Relaxed point defects in CdGeO3 (R-3)

Each is one defect in a periodic cell, named by the atoms that it adds and removes. Nearby atoms may have rearranged, and its site needn't be the most stable one. Unless it was free, the lattice is the bulk crystal's, which may come from another functional.

One O vacancy (Cd16Ge16O47), relaxed in HSE06:
79
Lattice="5.1048 8.8418 0 5.1048 -8.8418 0 0 23.5782 -10.0201" pbc="T T T"
Ge 5.092 17.681 -9.939
Ge 2.558 22.114 -9.914
Ge 7.67 22.093 -9.941
Ge 5.094 26.526 -9.889
O 6.123 16.434 -8.969
O 3.485 17.415 -8.97
O 5.64 19.181 -9.005
O 8.695 20.827 -8.982
O 3.583 20.878 -8.969
O 0.949 21.841 -8.974
O 6.091 21.825 -8.991
O 8.236 23.614 -8.965
O 5.72 28.04 -8.973
O 3.128 23.638 -8.939
O 6.117 25.245 -8.948
O 3.474 26.31 -8.945
Cd 5.12 14.738 -8.038
Cd 2.629 19.185 -8.008
Cd 7.515 19.238 -7.985
Cd 5.123 23.522 -8.047
Cd 5.069 11.752 -7.069
Cd 2.549 16.213 -7.037
Cd 7.705 16.239 -7.015
Cd 4.823 21.04 -6.57
O 4.051 10.087 -6.07
O 7.008 11.68 -6.065
O 4.164 13.504 -6.086
O 6.649 14.515 -6.132
O 4.524 16.164 -6.085
O 6.704 17.938 -6.068
O 4.073 18.971 -6.058
O 4.576 7.291 -6.03
O 6.703 9.071 -6.042
O 1.905 11.753 -6.046
O 1.521 14.514 -6.03
Ge 7.663 13.214 -5.18
Ge 5.096 8.875 -5.101
Ge 2.592 13.231 -5.1
Ge 5.1 17.688 -5.125
Ge 2.534 10.3 -4.9
Ge 7.644 10.282 -4.889
Ge 5.127 14.74 -4.938
Ge 5.248 6.004 -4.795
O 3.601 5.597 -4.106
O 3.57 9.027 -3.953
O 3.14 11.81 -3.953
O 6.201 13.505 -3.986
O 3.546 14.45 -3.96
O 5.699 16.25 -3.976
O 6.176 4.648 -3.903
O 5.737 7.466 -3.873
O 8.691 9.043 -3.946
O 0.941 10.05 -3.938
O 6.034 10.063 -3.935
O 8.217 11.809 -3.937
Cd 5.094 2.946 -2.995
Cd 2.568 7.298 -3.037
Cd 7.747 7.341 -2.961
Cd 5.123 11.836 -3.03
Cd 5.135 0.018 -1.987
Cd 2.549 4.39 -1.972
Cd 7.646 4.395 -1.958
Cd 5.116 8.862 -1.974
O 4.529 -4.461 -1.102
O 6.716 -2.696 -1.095
O 4.094 -1.673 -1.061
O 7.105 -0.051 -1.075
O 9.245 1.743 -1.072
O 1.511 2.707 -1.084
O 6.608 2.705 -1.056
O 4.541 4.371 -1.074
O 6.718 6.162 -1.074
O 4.085 7.137 -1.089
O 1.989 -0.042 -1.046
O 4.149 1.74 -1.037
Ge 5.11 -2.952 -0.085
Ge 2.547 1.486 -0.088
Ge 7.652 1.463 -0.106
Ge 5.119 5.887 -0.118
